Relaxed structures from a DFT study of the As vacancy at the As core of the 90° Shockley partial in GaAs (F-43m)

They can include metastable forms and reference structures, such as a clean host or a free molecule. Learned potentials proposed many of the starting structures, and made any amorphous part.

The defect in the dipole's cell (As287Ga288, net moment 1 μB), relaxed in r2SCAN:
575
Lattice="19.6274 -19.6999 0.0151 21.968 19.6999 -0.0305 0 0 16.0337" pbc="T T T"
As 24.88 -10.228 0.005
Ga 20.283 -9.436 0.005
As 20.331 -6.977 0.009
As 27.213 -6.977 0.018
Ga 29.515 -6.181 0.044
Ga 8.6 -6.122 0.008
Ga 15.705 -6.148 0
Ga 22.65 -6.146 0.01
As 8.508 -3.66 0.011
As 15.837 -3.689 0
As 22.784 -3.69 0.012
Ga 3.807 -2.866 0.002
Ga 18.201 -2.873 0.008
Ga 25.106 -2.849 0.008
As 18.543 -0.428 0.009
Ga 1.09 0.418 -0.001
Ga 20.872 0.42 -0.002
As 28.139 2.836 -0.007
As 21.148 2.869 0.006
As 14.355 2.999 -0.003
Ga 30.548 3.518 0.033
Ga 16.645 3.746 0.005
Ga 23.482 3.705 0.005
As 30.601 6.04 -0.004
As 16.712 6.181 0.01
As 23.586 6.162 0.002
Ga 19.008 6.988 0.002
Ga 25.917 6.976 0.003
As 12.129 9.415 -0.007
As 19.026 9.434 0.001
As 25.95 9.439 -0.006
Ga 14.427 10.206 0.022
Ga 21.323 10.265 -0.009
Ga 28.277 10.258 0
As 21.28 12.72 -0.018
As 28.25 12.726 -0.015
Ga 23.583 13.545 -0.022
As 29.598 -3.733 0.069
As 3.443 -0.414 0.06
Ga 7.897 0.415 0.061
As 14.402 12.646 0.065
Ga 31.857 -2.862 0.291
Ga 13.9 0.614 0.263
As 32.467 -0.494 0.681
Ga 11.636 0.612 1.32
As 34.692 -0.64 1.768
Ga 12.18 -6.061 1.939
As 12.244 -3.574 1.855
Ga 39.19 0.415 1.901
As 10.966 2.932 1.9
As 21.911 19.275 1.944
As 16.947 -16.826 1.973
Ga 19.255 -15.992 1.992
As 19.153 -13.539 1.999
As 26.039 -13.501 1.989
Ga 14.453 -12.758 2
Ga 21.46 -12.716 2.003
As 14.462 -10.271 1.999
As 21.434 -10.261 2.007
As 28.304 -10.254 1.997
Ga 30.614 -9.505 2.011
Ga 9.817 -9.404 2.014
Ga 16.796 -9.44 2.009
Ga 23.736 -9.43 2.012
As 30.61 -7.082 2.024
As 16.844 -6.969 2.018
As 23.772 -6.979 2.015
As 9.831 -6.907 2.006
Ga 19.183 -6.155 2.015
Ga 26.076 -6.165 2.017
As 5.024 -3.67 2.013
As 19.317 -3.694 2.025
As 26.169 -3.713 2.021
Ga 35.106 -3.04 2.006
Ga 21.658 -2.858 2.014
Ga 28.467 -2.909 2.044
Ga 14.688 -2.819 1.984
As 28.774 -0.463 2.006
As 21.971 -0.41 2.01
Ga 17.507 0.413 2.037
Ga 24.324 0.427 1.973
As 4.229 2.876 1.99
As 17.721 2.867 2.01
As 24.631 2.874 2.008
Ga 34.101 3.543 1.976
Ga 20.028 3.695 2.013
Ga 27.003 3.672 2.017
Ga 6.482 3.761 1.959
Ga 13.211 3.821 1.977
As 27.086 6.14 2.005
As 34.088 6.055 1.975
As 13.268 6.239 2.007
As 20.133 6.15 2.006
Ga 29.445 6.913 2.011
Ga 8.697 7.016 1.951
Ga 15.575 6.983 2.011
Ga 22.442 6.985 2.006
As 15.58 9.419 2.022
As 22.475 9.444 1.997
As 29.467 9.412 1.995
Ga 17.87 10.245 2
Ga 24.79 10.271 1.996
As 17.825 12.694 1.988
As 24.762 12.733 1.985
Ga 20.109 13.532 1.98
Ga 27.08 13.567 1.99
As 19.988 15.986 1.953
Ga 22.268 16.822 1.957
Ga 32.891 -6.292 2.114
Ga 7.344 -2.799 2.055
As 15.204 -0.404 2.068
Ga 4.632 0.429 2.05
As 31.678 2.722 2.109
As 32.86 -3.874 2.236
As 7.021 -0.344 2.196
Ga 31.07 0.294 2.47
As 11.763 -0.365 3.655
Ga 35.688 0.399 3.845
Ga 11.185 -2.761 3.913
As 38.073 -0.431 3.898
Ga 9.853 3.808 3.93
As 9.842 6.236 3.948
As 20.42 -16.823 3.995
Ga 22.712 -15.992 4.007
As 15.667 -13.549 3.998
As 22.608 -13.542 4.008
Ga 17.987 -12.722 4.004
Ga 24.899 -12.718 4.007
As 10.982 -10.267 4.014
As 17.968 -10.262 4.008
As 24.862 -10.273 4.013
Ga 27.157 -9.474 4.006
Ga 13.304 -9.395 3.996
Ga 20.287 -9.441 4.012
As 20.331 -6.983 4.016
As 27.16 -7.043 4.019
As 13.328 -6.902 3.979
Ga 29.467 -6.324 4.023
Ga 22.645 -6.151 4.018
Ga 15.686 -6.114 4.02
Ga 8.675 -6.012 4.016
As 29.461 -3.914 4.023
As 36.246 -3.781 4.018
As 22.767 -3.697 4.022
As 15.787 -3.646 4.034
As 8.698 -3.499 4.023
Ga 3.779 -2.876 4
Ga 18.174 -2.854 4.028
Ga 25.082 -2.87 4.022
As 3.426 -0.421 3.998
As 25.351 -0.419 4.015
Ga 1.094 0.422 3.961
Ga 20.882 0.419 4.048
Ga 27.654 0.403 3.96
As 28.146 2.83 4.041
As 35.399 2.846 3.959
As 14.288 2.875 3.965
As 21.157 2.87 4.018
As 7.568 2.998 3.986
Ga 16.588 3.681 4.007
Ga 23.49 3.703 4.015
Ga 37.732 3.69 3.95
As 16.685 6.134 4.011
As 23.599 6.165 4.008
Ga 32.938 6.935 3.988
Ga 12.135 7.017 4.01
Ga 18.986 6.959 4.007
Ga 25.931 6.988 4.006
As 12.129 9.442 4.017
As 19.013 9.412 3.998
As 25.971 9.459 3.997
Ga 14.44 10.191 4.037
Ga 21.311 10.252 3.998
Ga 28.306 10.29 3.993
As 21.271 12.709 3.983
As 28.308 12.78 3.985
Ga 16.694 13.475 4.012
Ga 23.571 13.536 3.982
As 23.451 15.991 3.963
Ga 18.852 16.82 3.963
As 18.527 -0.409 4.086
Ga 14.066 0.406 4.06
Ga 30.57 3.599 4.098
As 30.595 6.09 4.055
As 14.427 12.616 4.07
Ga 31.677 -3.044 4.24
Ga 8.054 0.61 4.271
As 31.142 -0.654 4.807
Ga 10.309 0.605 5.335
As 28.859 -0.614 5.832
As 34.785 -0.483 5.905
Ga 39.255 0.421 5.899
As 10.937 2.926 5.911
As 21.978 19.285 5.948
As 16.948 -16.825 5.992
Ga 19.258 -15.996 6.003
As 19.154 -13.54 6.012
As 26.036 -13.5 6.025
Ga 14.503 -12.707 6.004
Ga 21.46 -12.72 6.016
As 21.43 -10.265 6.019
As 28.307 -10.257 6.01
As 14.485 -10.236 5.998
Ga 30.61 -9.482 6.037
Ga 9.82 -9.397 6.017
Ga 16.816 -9.425 6.012
Ga 23.731 -9.439 6.015
As 30.607 -7.054 6.047
As 16.86 -6.963 6.012
As 23.76 -6.991 6.024
As 9.831 -6.903 6.019
Ga 19.195 -6.15 6.02
Ga 26.064 -6.196 6.025
Ga 12.179 -6.058 6.003
As 26.134 -3.753 6.036
As 4.995 -3.695 5.999
As 19.329 -3.694 6.023
As 12.234 -3.566 6.004
Ga 28.431 -3.017 6.007
Ga 21.669 -2.86 6.032
Ga 35.088 -2.943 5.996
Ga 7.306 -2.819 6.005
As 22.007 -0.415 6.048
Ga 4.457 0.424 6.034
As 4.22 2.883 6.001
As 17.699 2.864 6.02
As 24.627 2.884 6.028
Ga 13.23 3.718 5.977
Ga 20.019 3.686 6.017
Ga 26.987 3.693 6.021
Ga 34.234 3.68 6.008
Ga 6.487 3.761 6.014
As 20.125 6.146 6.013
As 34.152 6.147 5.992
As 13.254 6.164 5.999
As 27.08 6.158 6.018
Ga 15.559 6.946 6.017
Ga 8.702 7.006 5.969
Ga 22.438 6.977 6.009
Ga 29.425 6.971 6.031
As 15.584 9.382 6.028
As 22.469 9.437 6.002
As 29.458 9.451 6.009
Ga 17.877 10.211 6.007
Ga 24.785 10.261 5.998
As 17.852 12.653 5.996
As 24.75 12.722 5.987
Ga 20.125 13.527 5.989
Ga 27.067 13.548 5.981
As 20.018 15.984 5.966
Ga 22.294 16.826 5.972
Ga 32.904 -6.296 6.081
Ga 14.65 -2.789 6.062
As 6.751 -0.404 6.089
Ga 17.346 0.419 6.087
Ga 24.339 0.437 6.05
As 31.909 2.817 6.122
As 32.881 -3.865 6.161
As 14.944 -0.338 6.204
Ga 32.56 0.435 6.458
As 10.188 -0.39 7.654
Ga 35.946 0.392 7.848
Ga 10.823 -2.783 7.912
As 38.239 -0.439 7.938
Ga 9.866 3.775 7.93
As 20.42 -16.823 8.013
Ga 22.711 -15.991 8.019
As 15.677 -13.532 8.013
As 22.616 -13.534 8.021
Ga 17.995 -12.709 8.019
Ga 24.899 -12.673 8.018
As 10.984 -10.251 8.025
As 17.972 -10.247 8.021
As 24.878 -10.23 8.022
Ga 13.317 -9.416 8.007
Ga 20.291 -9.429 8.024
Ga 27.182 -9.429 8.014
As 20.335 -6.97 8.03
As 27.209 -6.982 8.03
As 13.361 -6.941 7.988
Ga 29.514 -6.193 8.044
Ga 8.599 -6.118 8.023
Ga 15.711 -6.14 8.02
Ga 22.654 -6.143 8.033
As 36.257 -3.81 7.966
As 8.505 -3.657 8.026
As 15.842 -3.682 8.021
As 22.787 -3.684 8.04
As 29.575 -3.738 8.045
Ga 3.809 -2.866 8.02
Ga 18.208 -2.868 8.034
Ga 25.111 -2.85 8.043
As 18.555 -0.424 8.038
As 25.565 -0.414 7.994
Ga 1.094 0.42 8.025
Ga 20.889 0.421 8.039
Ga 27.984 0.412 8.011
As 35.439 2.825 7.999
As 7.619 2.888 7.997
As 21.148 2.871 8.027
As 28.2 2.86 8.003
As 14.354 2.998 8.015
Ga 16.643 3.746 8.023
Ga 23.481 3.706 8.028
Ga 37.746 3.707 7.985
As 30.605 6.109 8.027
As 9.834 6.208 7.969
As 16.711 6.18 8.027
As 23.584 6.163 8.019
Ga 12.133 6.983 8.001
Ga 19.007 6.986 8.019
Ga 25.915 6.978 8.019
Ga 32.941 6.957 8
As 12.13 9.414 8.014
As 19.027 9.432 8.018
As 25.948 9.442 8.009
Ga 14.44 10.171 8.031
Ga 21.324 10.265 8.008
Ga 28.271 10.271 8.008
As 14.432 12.602 8.046
As 21.283 12.72 7.999
As 28.246 12.736 7.996
Ga 16.708 13.451 7.993
Ga 23.585 13.546 7.995
As 23.472 16.002 7.984
Ga 18.869 16.798 7.971
As 3.445 -0.414 8.081
Ga 7.891 0.414 8.074
Ga 30.603 3.618 8.079
Ga 31.878 -2.99 8.197
Ga 13.897 0.614 8.28
As 32.47 -0.619 8.746
Ga 11.633 0.611 9.333
As 34.764 -0.636 9.72
As 12.243 -3.568 9.872
As 10.964 2.932 9.916
As 16.969 -16.82 10.013
Ga 19.272 -15.985 10.021
As 19.163 -13.532 10.022
As 26.04 -13.498 10.008
Ga 14.468 -12.743 10.019
Ga 21.468 -12.708 10.024
As 14.471 -10.259 10.018
As 21.443 -10.252 10.026
As 28.305 -10.25 10.015
Ga 30.611 -9.498 10.031
Ga 9.819 -9.389 10.032
Ga 16.804 -9.431 10.028
Ga 23.746 -9.419 10.029
As 30.607 -7.065 10.042
As 16.852 -6.961 10.038
As 23.787 -6.966 10.034
As 9.831 -6.895 10.023
Ga 12.182 -6.054 9.958
Ga 19.192 -6.147 10.038
Ga 26.093 -6.145 10.03
As 5.023 -3.669 10.033
As 19.332 -3.687 10.049
As 26.209 -3.689 10.047
Ga 35.183 -3.04 9.993
Ga 28.512 -2.865 10.034
Ga 14.687 -2.816 10.002
Ga 21.677 -2.849 10.047
As 22.03 -0.405 10.039
Ga 24.414 0.425 10.021
Ga 39.241 0.426 9.984
As 4.229 2.878 10.009
As 17.719 2.87 10.029
As 24.647 2.878 10.021
Ga 34.134 3.574 10.005
Ga 20.026 3.699 10.031
Ga 27.018 3.668 10.032
Ga 6.482 3.762 9.976
Ga 13.21 3.82 9.994
As 27.09 6.143 10.015
As 34.106 6.078 9.994
As 13.268 6.237 10.025
As 20.131 6.154 10.025
Ga 8.698 7.018 9.969
Ga 15.576 6.978 10.033
Ga 22.441 6.987 10.024
Ga 29.429 6.969 10.023
As 15.583 9.413 10.045
As 22.474 9.446 10.016
As 29.459 9.451 10.009
Ga 17.875 10.234 10.023
Ga 24.79 10.273 10.013
As 17.837 12.68 10.017
As 24.762 12.735 10.004
Ga 20.12 13.526 10.005
Ga 27.08 13.569 10.008
As 20.003 15.978 9.99
Ga 22.282 16.819 9.987
As 21.944 19.275 9.993
Ga 32.924 -6.388 10.089
As 32.952 -3.954 10.13
Ga 7.344 -2.798 10.073
As 15.202 -0.401 10.086
As 28.953 -0.443 10.086
Ga 4.632 0.431 10.072
Ga 17.503 0.417 10.056
As 31.716 2.786 10.12
As 7.021 -0.343 10.214
Ga 31.271 0.354 10.652
As 11.758 -0.364 11.671
Ga 11.183 -2.76 11.931
As 38.027 -0.437 11.928
Ga 35.596 0.345 11.931
Ga 9.854 3.808 11.946
As 20.43 -16.819 12.024
Ga 22.72 -15.984 12.03
As 15.661 -13.556 12.019
As 22.616 -13.533 12.028
Ga 17.984 -12.723 12.025
Ga 24.907 -12.704 12.027
As 10.984 -10.257 12.03
As 17.971 -10.261 12.027
As 24.875 -10.255 12.031
Ga 13.305 -9.39 12.014
Ga 20.292 -9.435 12.031
Ga 27.172 -9.45 12.025
As 20.345 -6.976 12.035
As 27.178 -7.007 12.038
As 13.33 -6.899 11.997
Ga 29.483 -6.273 12.049
Ga 15.687 -6.112 12.038
Ga 22.663 -6.137 12.04
Ga 8.675 -6.01 12.036
As 36.241 -3.781 12.042
As 22.808 -3.683 12.045
As 8.697 -3.498 12.041
Ga 3.783 -2.878 12.026
Ga 18.174 -2.851 12.044
As 3.437 -0.422 12.027
Ga 1.11 0.425 12.004
As 35.396 2.813 11.978
As 14.288 2.876 11.982
As 21.16 2.872 12.03
As 28.168 2.853 12.05
As 7.569 2.998 12.003
Ga 16.587 3.685 12.027
Ga 23.495 3.703 12.027
Ga 37.724 3.682 11.978
As 16.684 6.137 12.035
As 9.842 6.237 11.965
As 23.6 6.166 12.022
As 30.585 6.154 12.045
Ga 32.938 6.949 12.004
Ga 12.135 7.019 12.026
Ga 18.986 6.961 12.028
Ga 25.932 6.988 12.019
As 12.127 9.445 12.034
As 19.014 9.412 12.024
As 25.971 9.46 12.013
Ga 21.312 10.251 12.019
Ga 28.303 10.299 12.017
As 21.273 12.707 12.01
As 28.307 12.786 12.007
Ga 16.693 13.473 12.029
Ga 23.574 13.534 12.005
As 23.454 15.989 11.994
Ga 18.85 16.823 11.99
As 29.477 -3.813 12.058
As 15.788 -3.644 12.051
Ga 25.134 -2.842 12.061
As 18.531 -0.407 12.097
As 25.491 -0.402 12.059
Ga 14.061 0.408 12.075
Ga 20.89 0.421 12.053
Ga 27.86 0.39 12.108
Ga 30.557 3.692 12.095
Ga 14.44 10.188 12.06
As 14.424 12.617 12.098
Ga 31.804 -3.457 12.159
Ga 8.055 0.611 12.287
Ga 31.755 0.309 13.199
Ga 10.313 0.606 13.356
As 34.364 -0.51 13.845
Ga 39.212 0.412 13.93
As 10.939 2.928 13.928
As 16.942 -16.83 14.014
Ga 19.253 -15.994 14.024
As 19.154 -13.538 14.03
As 26.039 -13.497 14.043
Ga 14.465 -12.744 14.019
Ga 21.462 -12.712 14.034
As 14.469 -10.262 14.013
As 21.441 -10.254 14.036
As 28.306 -10.253 14.028
Ga 9.818 -9.401 14.036
Ga 16.803 -9.44 14.027
Ga 23.745 -9.417 14.034
As 16.855 -6.974 14.027
As 23.793 -6.962 14.043
As 9.831 -6.906 14.037
Ga 19.192 -6.156 14.034
Ga 12.177 -6.06 14.021
As 5 -3.697 14.022
As 19.33 -3.699 14.034
As 12.233 -3.568 14.02
Ga 21.671 -2.861 14.04
Ga 35.047 -2.889 13.98
Ga 7.31 -2.821 14.025
As 29.192 -0.465 14.014
As 22.008 -0.415 14.046
Ga 24.342 0.432 14.04
As 31.78 2.709 14.023
As 4.227 2.885 14.021
As 17.7 2.863 14.035
As 24.627 2.882 14.037
Ga 34.139 3.587 13.988
Ga 13.232 3.719 13.993
Ga 20.021 3.687 14.031
Ga 26.986 3.699 14.029
Ga 6.492 3.764 14.033
As 20.127 6.146 14.031
As 34.108 6.083 14
As 13.255 6.166 14.015
As 27.079 6.162 14.031
Ga 8.703 7.009 13.986
Ga 15.557 6.956 14.039
Ga 22.44 6.976 14.025
As 22.472 9.435 14.021
As 29.458 9.447 14.03
Ga 17.871 10.219 14.029
Ga 24.788 10.258 14.017
As 17.839 12.664 14.023
As 24.753 12.718 14.008
Ga 20.116 13.531 14.01
Ga 27.069 13.545 14.005
As 20.001 15.987 13.996
Ga 22.28 16.828 13.995
As 21.95 19.285 13.969
Ga 30.606 -9.478 14.052
As 30.594 -7.046 14.069
Ga 32.886 -6.29 14.112
Ga 26.103 -6.137 14.052
As 26.242 -3.684 14.059
Ga 14.647 -2.789 14.077
Ga 28.556 -2.836 14.097
As 6.761 -0.405 14.11
Ga 4.469 0.427 14.057
Ga 17.34 0.419 14.095
Ga 29.425 6.966 14.054
As 15.577 9.396 14.058
As 32.856 -3.835 14.249
As 14.94 -0.338 14.218
As 10.192 -0.392 15.675
Ga 35.692 0.336 15.797
Ga 10.825 -2.786 15.931
As 38.082 -0.435 15.908
Ga 27.891 0.386 15.941
Ga 9.868 3.777 15.948
As 20.421 -16.823 16.027
Ga 22.711 -15.989 16.035
As 15.652 -13.555 16.025
As 22.617 -13.533 16.036
Ga 17.975 -12.723 16.033
Ga 24.899 -12.671 16.034
As 10.976 -10.275 16.039
As 17.962 -10.259 16.036
Ga 13.307 -9.432 16.021
Ga 27.182 -9.424 16.032
As 13.355 -6.953 16.003
As 36.195 -3.773 15.984
As 25.494 -0.412 16.013
As 35.369 2.795 15.986
As 7.622 2.888 16.015
Ga 37.692 3.68 15.987
As 9.836 6.21 15.984
Ga 32.923 6.924 16.009
Ga 12.136 6.984 16.015
Ga 16.678 13.487 16.005
As 23.471 16.001 15.998
Ga 18.816 16.817 15.983
